Relaxed crystal structures

Hf8N7 (Fm-3m), relaxed in r2SCAN:
{"group": "Fm-3m", "cell": {"a": 9.043}, "sites": [["Hf", "24e", 0.2513, 0, 0], ["Hf", "8c", 0.25, 0.25, 0.25], ["N", "4b", 0.5, 0.5, 0.5], ["N", "24d", 0, 0.25, 0.25]]}

Hf3ZrN4 (P63/mmc), relaxed in PBEsol:
{"group": "P6_3/mmc", "cell": {"a": 3.176, "c": 21.085}, "sites": [["Hf", "2a", 0, 0, 0], ["Hf", "4f", "1/3", "2/3", 0.6237], ["Zr", "2c", "1/3", "2/3", 0.25], ["N", "4e", 0, 0, 0.1834], ["N", "4f", "1/3", "2/3", 0.0628]]}

Tm3HfN4 (Cmmm), relaxed in r2SCAN:
{"group": "Cmmm", "cell": {"a": 6.663, "b": 9.392, "c": 3.32}, "sites": [["Tm", "2a", 0, 0, 0], ["Tm", "4f", 0.25, 0.25, 0.5], ["Hf", "2b", 0.5, 0, 0], ["N", "4h", 0.2623, 0, 0.5], ["N", "4i", 0, 0.2575, 0]]}
